Relaxed structures: Fm-3m Au(111) on Pna21 BeSiN2(010)

10 cells of Au(111) on 3 of BeSiN2(010), with [1-21] along [100]; the film is strained by −1.3% and −3.6% in the plane and +3.3% along its normal. The learned potential PET-MAD placed the film on the substrate, for up to three pairs of terminations. DFT then relaxed up to 6 Å on each side of the interface, with the rest of the substrate held and the rest of the film rigid, and the same atoms of each slab alone.

The interface (Au50Be36N72Si36), relaxed in r2SCAN+rVV10:
194
Lattice="0 4.9695 0 -14.0166 0 0 0 0 40.96" pbc="T T F"
N -13.432 2.895 6.538
N -8.76 2.895 6.538
N -4.087 2.895 6.538
N -11.046 4.52 6.604
N -6.373 4.52 6.604
N -1.701 4.52 6.604
Si -11.831 3.055 6.767
Si -7.159 3.055 6.767
Si -2.487 3.055 6.767
Be -9.44 4.339 6.76
Be -4.768 4.339 6.76
Be -0.096 4.339 6.76
Si -11.676 0.424 7.95
Si -7.004 0.424 7.95
Si -2.332 0.424 7.95
Be -14.013 2.042 7.878
N -11.097 2.042 7.927
Be -9.341 2.042 7.878
N -6.425 2.042 7.927
Be -4.668 2.042 7.878
N -1.753 2.042 7.927
N -13.422 0.374 7.978
N -8.75 0.374 7.978
N -4.078 0.374 7.978
N -13.448 2.905 9.43
N -8.776 2.905 9.43
N -4.103 2.905 9.43
Si -14.013 4.543 9.421
Si -9.341 4.543 9.421
Si -4.669 4.543 9.421
N -11.092 4.585 9.395
N -6.42 4.585 9.395
N -1.748 4.585 9.395
Be -11.687 2.905 9.452
Be -7.014 2.905 9.452
Be -2.342 2.905 9.452
N -13.452 0.425 10.823
Be -11.679 0.41 10.836
N -8.78 0.425 10.823
Be -7.007 0.41 10.836
N -4.108 0.425 10.823
Be -2.335 0.41 10.836
Si -14.014 2.063 10.837
Si -9.342 2.063 10.837
Si -4.669 2.063 10.837
N -11.09 2.091 10.854
N -6.418 2.091 10.854
N -1.746 2.091 10.854
N -13.426 2.878 12.255
Si -11.678 2.907 12.272
N -8.754 2.878 12.255
Si -7.006 2.907 12.272
N -4.082 2.878 12.255
Si -2.333 2.907 12.272
N -11.116 4.547 12.29
N -6.444 4.547 12.29
N -1.772 4.547 12.29
Be -14.015 4.559 12.273
Be -9.343 4.559 12.273
Be -4.671 4.559 12.273
N -13.426 0.394 13.723
Si -11.678 0.422 13.706
N -8.754 0.394 13.723
Si -7.006 0.422 13.706
N -4.082 0.394 13.723
Si -2.333 0.422 13.706
Be -14.015 2.075 13.705
N -11.116 2.062 13.689
Be -9.343 2.075 13.705
N -6.444 2.062 13.689
Be -4.671 2.075 13.705
N -1.772 2.062 13.689
Be -11.679 2.895 15.143
Be -7.007 2.895 15.143
Be -2.335 2.895 15.143
Si -14.014 4.548 15.142
Si -9.342 4.548 15.142
Si -4.669 4.548 15.142
N -11.09 4.576 15.125
N -6.418 4.576 15.125
N -1.746 4.576 15.125
N -13.452 2.907 15.159
N -8.78 2.907 15.159
N -4.108 2.907 15.159
N -13.452 0.422 16.558
Be -11.679 0.41 16.575
N -8.78 0.422 16.558
Be -7.007 0.41 16.575
N -4.108 0.422 16.558
Be -2.335 0.41 16.575
Si -14.014 2.063 16.576
N -11.09 2.091 16.593
Si -9.342 2.063 16.576
N -6.418 2.091 16.593
Si -4.669 2.063 16.576
N -1.746 2.091 16.593
N -13.426 2.878 18.004
Si -11.676 2.909 18.016
N -8.759 2.88 18.001
Si -7.01 2.908 18.011
N -4.082 2.88 17.992
Si -2.333 2.908 18.003
N -6.443 4.547 18.02
N -1.766 4.546 18.015
Be -14.011 4.557 18.009
N -11.115 4.551 18.026
Be -9.345 4.56 18.008
Be -4.673 4.557 17.999
Si -11.676 0.433 19.433
N -8.762 0.394 19.446
Si -7.014 0.429 19.423
N -4.081 0.39 19.437
Si -2.33 0.424 19.416
N -11.119 2.077 19.44
N -6.445 2.066 19.424
Be -4.68 2.063 19.426
N -1.764 2.063 19.412
N -13.426 0.392 19.456
Be -9.347 2.074 19.458
Be 0.001 2.07 19.456
N -1.736 4.567 20.843
N -8.758 2.937 20.946
Be -7.007 2.93 20.941
N -4.086 2.918 20.875
Be -2.344 2.908 20.87
Si -4.677 4.533 20.854
Si -14.006 4.563 20.901
N -11.086 4.595 20.872
Si -9.335 4.561 20.894
N -6.416 4.579 20.851
N -13.454 2.936 20.982
Be -11.69 2.937 20.964
Be -2.414 0.518 22.062
Be -11.749 0.612 22.079
Be -7.062 0.576 22.094
N -4.037 0.416 22.202
N -13.381 0.497 22.229
N -8.692 0.47 22.217
N -6.341 2.038 22.238
Si -4.652 2.015 22.249
N -1.807 2.021 22.214
Si -9.352 2.045 22.329
Si -0.1 2.048 22.343
N -11.054 2.07 22.285
Au -2.982 2.685 24.044
Au -11.42 2.616 24.456
Au -5.859 2.616 24.461
Au -12.81 0.103 24.617
Au -4.376 0.1 24.588
Au -8.633 2.627 24.575
Au -10.001 0.094 24.665
Au -7.193 0.104 24.72
Au -1.597 0.109 24.741
Au -0.16 2.635 24.665
Au -4.327 3.274 26.784
Au -11.372 0.887 27.019
Au -7.141 3.321 27.049
Au -12.736 3.368 27.033
Au -5.736 0.829 27.064
Au -2.969 0.843 27.074
Au -8.561 0.874 27.1
Au -0.152 0.878 27.094
Au -1.564 3.329 27.066
Au -9.964 3.353 27.054
Au -12.754 1.688 29.476
Au -9.95 1.688 29.476
Au -7.147 1.688 29.476
Au -4.344 1.688 29.476
Au -1.54 1.688 29.476
Au -11.352 4.173 29.476
Au -8.549 4.173 29.476
Au -5.745 4.173 29.476
Au -2.942 4.173 29.476
Au -0.139 4.173 29.476
Au -12.753 0.038 31.933
Au -9.95 0.038 31.933
Au -7.146 0.038 31.933
Au -4.343 0.038 31.933
Au -1.54 0.038 31.933
Au -11.351 2.523 31.933
Au -8.548 2.523 31.933
Au -5.745 2.523 31.933
Au -2.941 2.523 31.933
Au -0.138 2.523 31.933
Au -11.35 0.868 34.455
Au -8.547 0.868 34.455
Au -5.743 0.868 34.455
Au -2.94 0.868 34.455
Au -0.137 0.868 34.455
Au -12.752 3.353 34.455
Au -9.948 3.353 34.455
Au -7.145 3.353 34.455
Au -4.342 3.353 34.455
Au -1.538 3.353 34.455

The strained slab of Fm-3m Au(111) alone (Au50), relaxed in r2SCAN+rVV10:
50
Lattice="0 4.9695 0 -14.0166 0 0 0 0 23.04" pbc="T T F"
Au -11.344 2.476 6.624
Au -8.541 2.476 6.624
Au -5.737 2.477 6.624
Au -2.934 2.477 6.624
Au -0.131 2.477 6.625
Au -12.746 4.961 6.624
Au -9.942 4.961 6.624
Au -7.139 4.961 6.624
Au -4.336 4.962 6.624
Au -1.532 4.961 6.624
Au -11.355 0.862 9.104
Au -8.552 0.861 9.104
Au -5.748 0.861 9.104
Au -2.945 0.861 9.104
Au -0.142 0.862 9.104
Au -12.756 3.346 9.104
Au -9.953 3.346 9.103
Au -7.15 3.346 9.104
Au -4.346 3.346 9.104
Au -1.543 3.346 9.104
Au -12.764 1.718 11.524
Au -9.96 1.718 11.524
Au -7.157 1.718 11.524
Au -4.354 1.718 11.524
Au -1.55 1.718 11.524
Au -11.362 4.203 11.524
Au -8.559 4.203 11.524
Au -5.755 4.203 11.524
Au -2.952 4.203 11.524
Au -0.149 4.203 11.524
Au -12.763 0.069 13.981
Au -9.96 0.069 13.981
Au -7.156 0.069 13.981
Au -4.353 0.069 13.981
Au -1.55 0.069 13.981
Au -11.361 2.554 13.981
Au -8.558 2.554 13.981
Au -5.755 2.554 13.981
Au -2.951 2.554 13.981
Au -0.148 2.554 13.981
Au -11.36 0.899 16.503
Au -8.557 0.899 16.503
Au -5.753 0.899 16.503
Au -2.95 0.899 16.503
Au -0.147 0.899 16.503
Au -12.762 3.383 16.503
Au -9.958 3.383 16.503
Au -7.155 3.383 16.503
Au -4.352 3.383 16.503
Au -1.548 3.383 16.503

The interface (Au50Be36N72Si36), relaxed in r2SCAN+rVV10:
194
Lattice="0 4.9695 0 -14.0166 0 0 0 0 40.96" pbc="T T F"
N -11.029 2.101 6.55
N -6.357 2.101 6.55
N -1.684 2.101 6.55
N -13.398 0.455 6.614
N -8.725 0.455 6.614
N -4.053 0.455 6.614
Si -11.762 0.672 6.803
Si -7.089 0.672 6.803
Si -2.417 0.672 6.803
Be -9.466 1.942 6.758
Be -4.794 1.942 6.758
Be -0.122 1.942 6.758
Be -11.666 2.931 7.904
Be -6.993 2.931 7.904
Be -2.321 2.931 7.904
N -11.081 4.565 7.946
N -6.409 4.565 7.946
N -1.736 4.565 7.946
N -13.445 2.904 7.995
N -8.773 2.904 7.995
N -4.101 2.904 7.995
Si -14.007 4.538 7.957
Si -9.334 4.538 7.957
Si -4.662 4.538 7.957
N -13.457 0.411 9.404
N -8.784 0.411 9.404
N -4.112 0.411 9.404
Si -14.013 2.058 9.429
N -11.086 2.089 9.442
Si -9.341 2.058 9.429
N -6.414 2.089 9.442
Si -4.669 2.058 9.429
N -1.741 2.089 9.442
Be -11.682 0.413 9.463
Be -7.01 0.413 9.463
Be -2.338 0.413 9.463
N -13.423 2.878 10.836
N -8.751 2.878 10.836
N -4.079 2.878 10.836
Si -11.678 2.907 10.85
Si -7.006 2.907 10.85
Si -2.333 2.907 10.85
N -11.116 4.547 10.868
N -6.444 4.547 10.868
N -1.772 4.547 10.868
Be -14.015 4.559 10.851
Be -9.343 4.559 10.851
Be -4.671 4.559 10.851
N -13.426 0.394 12.302
Si -11.678 0.422 12.284
N -8.754 0.394 12.302
Si -7.006 0.422 12.284
N -4.082 0.394 12.302
Si -2.333 0.422 12.284
Be -14.015 2.075 12.283
N -11.116 2.062 12.267
Be -9.343 2.075 12.283
N -6.444 2.062 12.267
Be -4.671 2.075 12.283
N -1.772 2.062 12.267
N -13.452 2.907 13.738
Be -11.679 2.895 13.721
N -8.78 2.907 13.738
Be -7.007 2.895 13.721
N -4.108 2.907 13.738
Be -2.335 2.895 13.721
Si -14.014 4.548 13.72
Si -9.342 4.548 13.72
Si -4.669 4.548 13.72
N -11.09 4.576 13.703
N -6.418 4.576 13.703
N -1.746 4.576 13.703
N -13.452 0.422 15.136
N -8.78 0.422 15.136
N -4.108 0.422 15.136
Be -11.679 0.41 15.153
Be -7.007 0.41 15.153
Be -2.335 0.41 15.153
Si -14.014 2.063 15.154
N -11.09 2.091 15.171
Si -9.342 2.063 15.154
N -6.418 2.091 15.171
Si -4.669 2.063 15.154
N -1.746 2.091 15.171
N -13.426 2.878 16.572
Si -11.678 2.907 16.589
N -8.754 2.878 16.572
Si -7.006 2.907 16.589
N -4.082 2.878 16.572
Si -2.333 2.907 16.589
N -11.116 4.547 16.607
N -6.444 4.547 16.607
N -1.772 4.547 16.607
Be -14.015 4.559 16.59
Be -9.343 4.559 16.59
Be -4.671 4.559 16.59
N -13.426 0.395 18.036
Si -11.676 0.421 18.026
N -8.756 0.391 18.032
Si -7.007 0.422 18.02
N -4.08 0.401 18.028
Si -2.331 0.425 18.023
Be -14.014 2.073 18.016
N -11.118 2.064 18.015
Be -9.347 2.069 18.019
N -6.447 2.063 18.009
Be -4.673 2.075 18.006
N -1.768 2.066 18.011
N -4.11 2.905 19.435
Si -14.011 4.545 19.447
Si -9.346 4.535 19.439
Si -4.67 4.547 19.434
N -11.092 4.572 19.442
N -6.417 4.574 19.433
N -1.744 4.58 19.442
N -13.458 2.899 19.465
Be -11.684 2.899 19.473
N -8.791 2.891 19.473
Be -7.018 2.901 19.458
Be -2.342 2.907 19.451
N -13.431 0.43 20.872
N -8.759 0.416 20.855
Be -7.009 0.432 20.912
N -4.097 0.44 20.858
Be -2.338 0.44 20.936
Si -9.341 2.039 20.907
N -6.409 2.075 20.923
Si -4.672 2.065 20.862
Si -0.002 2.056 20.894
Be -11.66 0.426 20.955
N -11.085 2.065 20.977
N -1.746 2.076 20.953
Be -9.387 4.432 22.097
Be -4.778 4.503 22.125
Be -0.078 4.475 22.12
N -8.686 2.916 22.234
N -13.416 2.958 22.221
N -4.07 3 22.154
Si -11.702 2.991 22.333
Si -6.976 2.985 22.295
Si -2.382 3.029 22.262
N -10.991 4.525 22.268
N -6.402 4.576 22.26
N -1.686 4.562 22.266
Au -10.204 0.039 24.443
Au -7.33 0.065 24.379
Au -1.767 0.027 24.497
Au -5.983 2.466 24.52
Au -0.332 2.465 24.468
Au -8.794 2.526 24.586
Au -3.107 2.456 24.599
Au -4.546 0.01 24.688
Au -11.56 2.441 24.67
Au -12.998 4.965 24.68
Au -8.741 0.697 26.826
Au -0.351 0.76 27.024
Au -7.348 3.22 27.023
Au -4.555 3.197 27.016
Au -1.724 3.242 26.997
Au -11.527 0.736 27.077
Au -5.969 0.735 27.064
Au -3.132 0.727 27.053
Au -12.951 3.227 27.055
Au -10.132 3.219 27.056
Au -12.946 1.56 29.458
Au -10.142 1.56 29.458
Au -7.339 1.56 29.458
Au -4.536 1.56 29.458
Au -1.732 1.56 29.458
Au -11.544 4.044 29.458
Au -8.741 4.044 29.458
Au -5.937 4.044 29.458
Au -3.134 4.044 29.458
Au -0.331 4.044 29.458
Au -11.543 2.395 31.915
Au -8.74 2.395 31.915
Au -5.937 2.395 31.915
Au -3.133 2.395 31.915
Au -0.33 2.395 31.915
Au -12.945 4.88 31.915
Au -10.142 4.88 31.915
Au -7.338 4.88 31.915
Au -4.535 4.88 31.915
Au -1.732 4.88 31.915
Au -11.542 0.74 34.437
Au -8.739 0.74 34.437
Au -5.935 0.74 34.437
Au -3.132 0.74 34.437
Au -0.329 0.74 34.437
Au -12.944 3.225 34.437
Au -10.14 3.225 34.437
Au -7.337 3.225 34.437
Au -4.534 3.225 34.437
Au -1.73 3.225 34.437
